Relaxed crystal structures

Ca3Si2O6(OH)2·2H2O (Cc), relaxed in r2SCAN:
{"group": "Cc", "cell": {"a": 16.213, "b": 5.627, "c": 11.609, "beta": 126.35}, "sites": [["Ca", "4a", 0, 0.2001, 0], ["Ca", "4a", 0.1189, 0.2193, 0.8214], ["Ca", "4a", 0.1836, 0.2877, 0.5786], ["H", "4a", 0.298, 0.3005, 0.1578], ["H", "4a", 0.3267, 0.367, 0.0539], ["H", "4a", 0.3234, 0.155, 0.5223], ["H", "4a", 0.3497, 0.0225, 0.7887], ["H", "4a", 0.4062, 0.2624, 0.9519], ["H", "4a", 0.4376, 0.1127, 0.0851], ["Si", "4a", 0.2223, 0.2315, 0.2889], ["Si", "4a", 0.4739, 0.1971, 0.7893], ["O", "4a", 0.0346, 0.0599, 0.3691], ["O", "4a", 0.044, 0.477, 0.8939], ["O", "4a", 0.15, 0.0153, 0.1835], ["O", "4a", 0.1625, 0.4804, 0.2271], ["O", "4a", 0.246, 0.1554, 0.4455], ["O", "4a", 0.2678, 0.3592, 0.0575], ["O", "4a", 0.3309, 0.2317, 0.3107], ["O", "4a", 0.3644, 0.1944, 0.7764], ["O", "4a", 0.4367, 0.718, 0.5543], ["O", "4a", 0.4415, 0.1584, 0.6293]]}

Ca4Al2Si2O11 (C2), relaxed in PBE0:
{"group": "C2", "cell": {"a": 9.155, "b": 5.206, "c": 9.126, "beta": 109.54}, "sites": [["Ca", "2a", 0, 0, 0], ["Ca", "2b", 0, 0.5702, 0.5], ["Ca", "4c", 0.2382, 0.5064, 0.222], ["Al", "4c", 0.128, 0.5075, 0.8798], ["Si", "4c", 0.1091, 0.0165, 0.3387], ["O", "2a", 0, 0.5341, 0], ["O", "4c", 0.0171, 0.7951, 0.7542], ["O", "4c", 0.0206, 0.2908, 0.2819], ["O", "4c", 0.1656, 0.953, 0.5186], ["O", "4c", 0.2243, 0.2245, 0.99], ["O", "4c", 0.2474, 0.9963, 0.2619]]}

Na4BaTi2Si10B2O30 (P-1), relaxed in r2SCAN:
{"group": "P-1", "cell": {"a": 7.194, "b": 9.736, "c": 9.74, "alpha": 119.51, "beta": 91.96, "gamma": 91.5}, "sites": [["Na", "2i", 0.4872, 0.7293, 0.2856], ["Na", "2i", 0.4922, 0.2976, 0.2979], ["Ba", "1a", 0, 0, 0], ["Ti", "2i", 0.4968, 0.0843, 0.9132], ["Si", "2i", 0.1885, 0.0638, 0.3722], ["Si", "2i", 0.1921, 0.3787, 0.0745], ["Si", "2i", 0.1994, 0.4115, 0.5744], ["Si", "2i", 0.234, 0.5901, 0.9248], ["Si", "2i", 0.2359, 0.9085, 0.5807], ["B", "2i", 0.2139, 0.5767, 0.4051], ["O", "2i", 0.0168, 0.5879, 0.4121], ["O", "2i", 0.0318, 0.6655, 0.9297], ["O", "2i", 0.0343, 0.9261, 0.6613], ["O", "2i", 0.214, 0.931, 0.4246], ["O", "2i", 0.2148, 0.4318, 0.9411], ["O", "2i", 0.2685, 0.2335, 0.5206], ["O", "2i", 0.2691, 0.5245, 0.2431], ["O", "2i", 0.2781, 0.4618, 0.452], ["O", "2i", 0.2857, 0.0315, 0.2146], ["O", "2i", 0.2909, 0.2173, 0.0323], ["O", "2i", 0.3073, 0.5266, 0.7464], ["O", "2i", 0.3098, 0.7318, 0.5143], ["O", "2i", 0.3726, 0.9077, 0.9083], ["O", "2i", 0.3791, 0.717, 0.0538], ["O", "2i", 0.3812, 0.04, 0.7082]]}
